Relaxed surfaces of MoAs2 (C2/m)

Miller indices refer to the conventional cell with roughly a = 9.1 Å, b = 3.3 Å, c = 7.7 Å, beta = 119.4°. A slab's termination, or an adsorbate's site, needn't be the most stable one. Unless it was free, the lattice is the bulk crystal's, which may come from another functional.

A (20-1) slab (8 As and 4 Mo atoms), relaxed in r2SCAN:
12
Lattice="3.3278 0 0 1.6639 6.788 0 0 0 21.778" pbc="T T F"
As 3.328 0.906 7.25
As 1.663 4.016 7.446
Mo 3.328 5.874 8.269
Mo 1.664 1.855 9.12
As 3.328 3.744 9.677
As 1.664 6.694 10.021
As 1.664 1.577 11.757
As 3.328 4.527 12.101
Mo 1.664 6.416 12.658
Mo 3.328 2.397 13.509
As 1.664 4.256 14.332
As 1.664 0.578 14.528

A (20-1) slab with H added as an adsorbate (16 As, 1 H and 8 Mo atoms), relaxed in r2SCAN with the first 12 atoms held:
25
Lattice="6.6555 0 0 1.6639 6.788 0 0 0 21.778" pbc="T T F"
As 3.328 0.906 6
As 6.656 0.906 6
As 1.663 4.016 6.196
As 4.991 4.016 6.196
Mo 3.328 5.874 7.019
Mo 6.655 5.874 7.019
Mo 1.664 1.855 7.87
Mo 4.992 1.855 7.87
As 3.328 3.744 8.427
As 6.656 3.744 8.427
As 1.664 6.694 8.771
As 4.991 6.694 8.771
As 1.666 1.611 10.483
As 4.994 1.559 10.506
As 3.328 4.53 10.843
As 6.654 4.52 10.839
Mo 1.639 6.396 11.425
Mo 5.019 6.406 11.432
Mo 3.346 2.404 12.258
Mo 6.638 2.397 12.26
As 5.004 4.249 13.036
As 1.656 4.254 13.071
As 1.664 0.587 13.167
As 4.992 0.6 13.331
H 1.66 0.069 14.586

A (20-1) slab with H added as an adsorbate (16 As, 1 H and 8 Mo atoms), relaxed in r2SCAN with the first 12 atoms held:
25
Lattice="6.6555 0 0 1.6639 6.788 0 0 0 21.778" pbc="T T F"
As 3.328 0.906 6
As 6.656 0.906 6
As 1.663 4.016 6.196
As 4.991 4.016 6.196
Mo 3.328 5.874 7.019
Mo 6.655 5.874 7.019
Mo 1.664 1.855 7.87
Mo 4.992 1.855 7.87
As 3.328 3.744 8.427
As 6.656 3.744 8.427
As 1.664 6.694 8.771
As 4.991 6.694 8.771
As 1.66 1.582 10.526
As 4.999 1.575 10.527
As 6.649 4.537 10.873
As 3.333 4.561 10.868
Mo 1.657 6.439 11.369
Mo 5.002 6.451 11.406
Mo 6.661 2.405 12.308
Mo 3.323 2.459 12.306
As 1.627 4.304 13.097
As 5.038 4.29 13.1
As 1.654 0.579 13.293
As 5.001 0.621 13.308
H 3.332 2.454 14.017

A (20-1) slab with OH added as an adsorbate (16 As, 1 H, 8 Mo and 1 O atoms), relaxed in r2SCAN with the first 12 atoms held:
26
Lattice="6.6555 0 0 1.6639 6.788 0 0 0 21.778" pbc="T T F"
As 3.328 0.906 6
As 6.656 0.906 6
As 1.663 4.016 6.196
As 4.991 4.016 6.196
Mo 3.328 5.874 7.019
Mo 6.655 5.874 7.019
Mo 1.664 1.855 7.87
Mo 4.992 1.855 7.87
As 3.328 3.744 8.427
As 6.656 3.744 8.427
As 1.664 6.694 8.771
As 4.991 6.694 8.771
As 1.665 1.583 10.542
As 4.993 1.59 10.544
As 3.315 4.528 10.867
As 6.664 4.509 10.883
Mo 4.992 6.415 11.339
Mo 1.667 6.468 11.396
Mo 3.335 2.388 12.325
Mo 6.655 2.436 12.448
As 1.725 4.341 13.094
As 4.936 4.336 13.095
As 1.757 0.499 13.278
As 4.902 0.466 13.281
O 6.663 2.359 14.448
H 6.568 3.166 14.967

A (20-1) slab with OH added as an adsorbate (16 As, 1 H, 8 Mo and 1 O atoms), relaxed in r2SCAN with the first 12 atoms held:
26
Lattice="6.6555 0 0 1.6639 6.788 0 0 0 21.778" pbc="T T F"
As 3.328 0.906 6
As 6.656 0.906 6
As 1.663 4.016 6.196
As 4.991 4.016 6.196
Mo 3.328 5.874 7.019
Mo 6.655 5.874 7.019
Mo 1.664 1.855 7.87
Mo 4.992 1.855 7.87
As 3.328 3.744 8.427
As 6.656 3.744 8.427
As 1.664 6.694 8.771
As 4.991 6.694 8.771
As 1.664 1.558 10.515
As 4.993 1.561 10.503
As 3.362 4.504 10.82
As 6.617 4.512 10.818
Mo 1.676 6.389 11.437
Mo 4.977 6.404 11.418
Mo 3.347 2.396 12.262
Mo 6.641 2.401 12.259
As 1.657 4.283 13.048
As 4.995 4.201 13.127
As 4.99 0.548 13.241
As 1.66 0.58 13.29
O 1.648 4.505 14.832
H 1.977 5.392 15.039
